Relaxed surfaces of Lu4Si3Ni3I (P-6m2)

Miller indices refer to the conventional cell with roughly a = 4.0 Å, c = 15.4 Å. A slab's termination, or an adsorbate's site, needn't be the most stable one. Unless it was free, the lattice is the bulk crystal's, which may come from another functional.

A (21-33) slab (9 I, 36 Lu, 27 Ni and 27 Si atoms), relaxed in r2SCAN with the first 38 atoms held:
99
Lattice="10.5059 0 0 0.7504 16.1421 0 0 0 26.3813" pbc="T T F"
Ni 5.253 3.071 11.089
I 0.75 7.077 11.194
Lu 9.756 0.834 11.425
Si 2.251 15.095 11.404
Si 7.504 2.759 11.458
Ni 9.005 10.978 11.718
Lu 6.754 13.111 11.803
Ni 4.503 14.991 11.824
Lu 3.002 9.318 12.198
Si 0.75 11.08 12.19
Lu 9.756 4.312 12.291
Ni 1.501 2.757 12.351
I 7.504 6.763 12.455
Lu 6.003 0.52 12.687
Si 3.752 2.445 12.72
Si 9.005 14.782 12.665
Ni 5.253 10.664 12.98
Lu 3.002 12.797 13.064
Ni 0.75 14.677 13.086
Lu 9.756 9.004 13.459
Si 7.504 10.766 13.452
Ni 8.255 2.443 13.612
Lu 6.003 3.998 13.553
I 3.752 6.449 13.716
Lu 2.251 0.206 13.948
Si 5.253 14.468 13.926
Si 10.506 2.131 13.981
Ni 1.501 10.35 14.241
Lu 9.756 12.483 14.325
Ni 7.504 14.363 14.347
Lu 6.003 8.69 14.721
Si 3.752 10.452 14.713
Lu 2.251 3.684 14.814
Ni 4.503 2.129 14.873
I 10.506 6.135 14.977
Si 6.754 1.817 15.242
Si 1.501 14.154 15.188
Lu 9.756 16.034 15.209
I 0.48 7.93 7.367
Si 8.31 3.712 7.616
Lu 10.174 1.619 7.817
Si 2.103 0.259 7.947
Lu 7.26 13.986 8.186
Lu 10.615 4.964 8.312
Ni 4.262 0.698 8.42
Ni 2.273 2.547 8.421
Ni 9.889 13.101 8.429
Lu 3.754 10.662 8.454
Si 1.587 12.538 8.505
Si 9.668 15.413 8.765
Si 4.467 2.956 8.853
Lu 6.963 1.454 8.986
Ni 1.417 14.971 8.989
Ni 5.993 11.854 9.319
Lu 3.905 13.841 9.364
I 4.78 7.459 9.517
Lu 10.621 10.203 9.485
Si 8.284 11.742 9.533
Lu 6.645 4.757 9.563
Ni 9.026 3.279 9.839
Si 6.003 15.533 10.113
Si 0.762 3.01 10.151
Ni 2.266 11.362 10.465
Lu 2.92 1.096 10.552
Ni 8.235 15.292 10.569
Lu 3.042 4.509 10.815
Lu 10.501 13.377 10.819
Lu 6.753 9.728 10.882
Si 4.483 11.46 10.982
Lu 5.92 12.15 15.416
Ni 8.236 10.059 15.504
Ni 3.756 14.098 15.654
Si 10.497 10.197 15.899
Lu 2.229 8.413 15.972
Ni 0.754 1.821 16.136
Lu 9.023 3.339 16.236
Lu 6.143 15.7 16.289
Si 2.991 1.452 16.498
I 6.725 5.924 16.475
Si 8.173 13.735 16.513
Ni 4.531 9.773 16.785
Lu 2.368 11.884 16.811
Ni 10.427 13.749 16.767
Ni 7.589 1.319 17.261
Lu 9.038 8.253 17.262
Lu 5.247 2.737 17.431
Si 6.769 10.136 17.396
Lu 2.078 15.353 17.628
Ni 6.534 12.637 17.761
Si 4.564 13.916 17.846
Si 9.75 1.105 17.878
Ni 0.805 9.661 17.887
Lu 9.19 11.556 17.949
Ni 3.701 0.169 18.18
Lu 1.405 2.761 18.423
Lu 5.17 7.974 18.427
Si 2.921 9.424 18.513
I 9.994 5.214 18.738
I 3.821 4.936 19.088

A (21-32) slab (8 I, 32 Lu, 24 Ni and 24 Si atoms), relaxed in r2SCAN with the first 34 atoms held:
88
Lattice="10.5059 0 0 -3.0017 15.8783 0 0 0 25.4126" pbc="T T F"
Lu 3.002 9.686 10.795
Si -1.501 15.169 10.826
Lu -0.75 4.703 11.285
I 7.504 7.159 11.254
Ni 0.75 15.098 11.254
Lu 3.002 13.222 11.381
Ni 1.501 3.157 11.468
Ni 5.253 11.09 11.467
Si 3.752 2.876 11.86
Si 7.504 11.229 11.929
Lu 6.003 0.954 11.98
Lu -0.75 9.473 12.077
Si 5.253 14.956 12.108
I 3.752 6.946 12.536
Ni 7.504 14.885 12.536
Lu 6.003 4.49 12.567
Ni 1.501 10.877 12.749
Lu -0.75 13.009 12.664
Ni 8.255 2.944 12.75
Si 0 2.663 13.143
Si 3.752 11.016 13.211
Lu 2.251 0.741 13.263
Lu 6.003 9.26 13.359
Si 1.501 14.743 13.391
Lu 2.251 4.277 13.85
I 0 6.733 13.818
Ni 3.752 14.672 13.818
Lu 6.003 12.796 13.946
Ni 4.503 2.731 14.032
Ni 8.255 10.664 14.031
Si 6.754 2.45 14.425
Lu 9.005 0.528 14.545
Si 0 10.803 14.493
Lu 2.251 9.047 14.641
Ni 2.312 3.182 7.8
Si 4.538 3.382 7.859
Ni 6.138 11.96 7.878
Si -2.147 11.79 8.006
Lu 6.496 1.466 8.312
Lu 0.136 10.314 8.341
I 4.824 7.627 8.413
Si 8.965 0.188 8.488
Lu 6.489 5.007 8.795
Ni 9.08 2.452 8.866
Ni 0.593 0.617 9.014
Lu -0.099 13.574 8.97
Ni 2.229 11.845 9.083
Si 0.722 2.948 9.323
Si 4.493 11.851 9.372
Lu 6.683 9.997 9.452
Si 2.249 15.155 9.473
Lu 3.237 1.348 9.552
I 0.818 7.363 9.605
Lu 2.944 4.76 9.78
Ni 4.532 14.964 9.848
Lu 6.844 13.467 10.046
Ni 5.268 3.294 10.2
Ni -1.489 11.298 10.2
Si 7.55 3.08 10.522
Si 0.738 11.489 10.738
Lu 9.691 1.14 11.067
Si -2.258 14.544 14.626
Lu 2.305 12.593 14.903
Ni -0.006 14.481 15.092
Ni 0.722 2.482 15.309
Lu 8.983 3.953 15.302
I 6.74 6.537 15.268
Ni 4.499 10.449 15.279
Lu 5.174 0.273 15.75
Si 3.004 2.209 15.797
Lu -1.426 8.862 15.804
Si 6.783 10.512 15.818
Si 4.386 14.36 16.061
Lu 5.26 3.772 16.288
Lu -1.706 12.413 16.303
Ni 6.673 14.471 16.347
Ni 7.574 2.055 16.478
Ni 0.865 11.282 16.654
I 3.206 6.159 16.915
Lu -1.432 15.86 16.927
Lu 4.982 8.755 17.004
Si 9.759 1.657 17.093
Si 3.043 10.731 17.14
Si 0.653 13.647 17.118
Ni 2.831 13.066 17.29
Lu 1.201 3.614 17.445
Lu 5.44 12.273 17.518
I -0.747 6.084 17.692

A (21-31) slab (8 I, 32 Lu, 24 Ni and 24 Si atoms), relaxed in r2SCAN with the first 35 atoms held:
88
Lattice="10.5059 0 0 3.7521 15.7179 0 0 0 26.2502" pbc="T T F"
Lu 6.003 13.357 11.139
Si 10.506 3.192 11.165
Lu 2.251 1.286 11.441
Ni 8.255 11.239 11.398
I 10.506 7.304 11.506
Lu 2.251 4.858 11.738
Si 8.255 15.145 11.722
Si 10.506 11.415 11.847
Ni 4.503 3.333 12.046
Lu 12.757 9.677 12.138
Ni 10.506 15.109 12.154
Lu 12.757 13.25 12.434
Si 6.754 3.084 12.46
Lu 9.005 1.179 12.737
Ni 4.503 11.131 12.693
I 6.754 7.196 12.801
Lu 9.005 4.751 13.033
Si 4.503 15.037 13.017
Si 6.754 11.308 13.142
Ni 11.256 3.225 13.341
Lu 9.005 9.57 13.433
Ni 6.754 15.001 13.449
Lu 9.005 13.142 13.729
Si 3.002 2.977 13.755
Lu 5.253 1.071 14.032
Ni 11.256 11.024 13.988
I 3.002 7.089 14.097
Lu 5.253 4.643 14.328
Si 11.256 14.93 14.312
Si 3.002 11.2 14.438
Ni 7.504 3.118 14.637
Lu 5.253 9.462 14.728
Ni 13.508 14.894 14.744
Lu 5.253 13.035 15.025
Si 9.756 2.869 15.051
I 11.915 7.713 7.047
Lu 2.942 5.113 8.061
Ni 5.337 3.62 8.381
Lu 2.953 10.115 8.425
Si 7.576 3.328 8.519
I 7.748 7.679 8.708
Ni 5.285 11.755 8.947
Lu 13.567 13.534 8.866
Lu 9.89 1.6 8.994
Lu 9.707 5.031 9.145
Si 5.329 15.38 9.061
Si 7.581 12.097 9.154
Ni 1.487 3.592 9.479
Lu 9.675 10.147 9.463
Ni 7.438 14.621 9.574
Si 3.739 3.251 9.885
Ni 11.991 11.39 10.047
Lu 9.97 13.412 9.969
I 3.888 7.448 10.079
Lu 6.043 1.443 10.247
Lu 6.07 4.986 10.345
Si 12.038 15.308 10.41
Lu 6.143 9.933 10.625
Si 3.752 11.511 10.63
Ni 8.266 3.462 10.776
Ni 3.816 15.26 10.81
Lu 1.534 0.971 15.002
Ni 7.522 10.921 15.266
Si 7.413 14.821 15.629
Si 9.776 11.16 15.79
Ni 3.756 2.839 15.943
Lu 1.543 4.224 15.871
Lu 12.12 13 15.984
Ni 9.689 14.683 16.024
Lu 12.036 9.58 16.234
Si 5.989 2.776 16.394
Lu 8.024 0.766 16.555
Ni 3.759 10.97 16.618
Lu 8.248 4.318 16.797
I 6.46 6.825 16.947
Ni 10.626 1.721 16.998
Si 3.651 14.981 16.995
Si 5.965 10.917 17.065
I 10.611 6.819 17.248
Lu 8.221 9.365 17.199
Ni 5.852 15.515 17.268
Lu 7.96 12.837 17.473
Si 2.307 2.041 17.564
Lu 4.767 0.676 17.744
Ni 10.623 11.871 17.85
Si 12.827 11.465 18.233
Si 10.427 14.171 18.162
Ni 12.643 13.717 18.335

A (11-21) slab (6 I, 24 Lu, 18 Ni and 18 Si atoms), relaxed in r2SCAN with the first 24 atoms held:
66
Lattice="6.8777 0 0 3.4389 15.7893 0 0 0 26.754" pbc="T T F"
Lu 3.439 4.622 11.255
I 8.024 7.021 11.559
Lu 3.439 9.419 11.863
Ni 5.731 10.903 12.051
Si 8.024 11.114 12.078
Lu 3.439 12.976 12.314
Si 5.731 14.791 12.544
Ni 8.024 14.791 12.544
Lu 6.878 0.817 12.774
Si 4.585 2.678 13.01
Ni 2.293 2.89 13.037
Lu 6.878 4.373 13.225
I 4.585 6.771 13.529
Lu 6.878 9.17 13.833
Ni 9.17 10.653 14.021
Si 4.585 10.864 14.048
Lu 6.878 12.726 14.284
Ni 4.585 14.541 14.514
Si 9.17 14.541 14.514
Lu 3.439 0.567 14.744
Si 1.146 2.429 14.98
Ni 5.731 2.64 15.007
Lu 3.439 4.123 15.195
I 8.024 6.522 15.499
I 8.122 7.97 7.473
Lu 3.241 10.285 7.978
Si 8.106 12.292 8.112
Ni 5.861 11.777 8.296
Lu 3.745 13.604 8.523
Si 2.331 0.08 8.614
Ni 7.811 14.657 8.684
Lu 6.644 1.338 8.965
Si 4.502 3.246 9.027
Ni 2.354 2.465 9.101
Lu 6.713 4.808 9.396
I 4.684 7.38 9.496
Lu 6.907 9.833 9.683
Ni 9.154 11.304 10.106
Si 4.565 11.407 10.14
Lu 6.825 13.204 10.531
Si 9.161 14.995 10.555
Ni 4.603 15.147 10.551
Lu 3.555 1.046 10.967
Si 1.176 2.91 11.005
Ni 5.731 3.101 11.068
Lu 3.488 9.073 16.017
Ni 5.726 10.493 16.003
Si 8.013 10.668 15.994
Lu 3.401 12.505 16.075
Si 5.73 14.238 16.478
Ni 8.054 14.418 16.54
Lu 0.13 0.332 16.565
Si 4.611 2.054 16.897
Ni 2.303 2.37 16.989
Lu 6.847 3.814 17.164
Lu 6.749 9.082 17.868
Ni 2.412 10.516 17.89
Lu 7.185 12.391 18.098
I 4.915 6.214 18.157
Si 4.658 10.977 18.183
Ni 4.381 13.459 18.223
Lu 3.193 0.069 18.579
Si 9.214 14.609 18.61
Ni 5.76 1.359 18.75
Si 1.089 2.039 19.017
Lu 3.595 3.256 19.097

A (10-13) slab (4 I, 16 Lu, 12 Ni and 12 Si atoms), relaxed in r2SCAN with the first 17 atoms held:
44
Lattice="3.9709 0 0 1.9854 18.7562 0 0 0 26.5154" pbc="T T F"
Si 3.971 14.343 11.343
Lu 1.985 16.501 11.392
Si 3.971 18.699 11.467
Ni 1.985 9.178 12.059
Lu 3.971 11.554 12.251
Ni 1.985 13.712 12.3
Si 3.971 8.725 13.134
Lu 1.985 6.668 13.152
Lu 3.971 0.739 13.364
Ni 3.971 17.616 13.499
I 1.985 3.388 13.736
Si 1.985 12.451 14.215
Lu 3.971 14.61 14.264
Si 1.985 16.807 14.339
Ni 3.971 7.286 14.931
Lu 1.985 9.662 15.123
Ni 3.971 11.821 15.172
Ni 1.985 2.619 7.921
Lu 3.971 4.437 7.893
I 1.985 7.067 7.861
Si 3.971 1.647 8.46
Si 1.985 16.135 8.521
Lu 3.971 18.242 8.648
Ni 3.971 15.425 9.305
Ni 3.971 11.224 9.541
Lu 1.985 13.415 9.502
Lu 3.971 8.543 10.214
Si 1.985 10.589 10.259
Lu 1.985 2.598 10.429
Ni 3.971 0.71 10.601
I 3.971 5.256 10.918
Lu 3.971 4.855 16.029
Si 1.985 6.916 15.987
Lu 3.971 17.57 16.212
Ni 1.985 15.672 16.377
Lu 1.985 12.836 17.013
I 3.971 1.307 17.184
Si 3.971 10.665 17.171
Si 3.971 14.951 17.151
Lu 3.971 7.807 17.81
Ni 1.985 9.969 17.794
Ni 1.985 5.584 17.875
Lu 1.985 3.24 18.826
Si 3.971 5.094 18.913
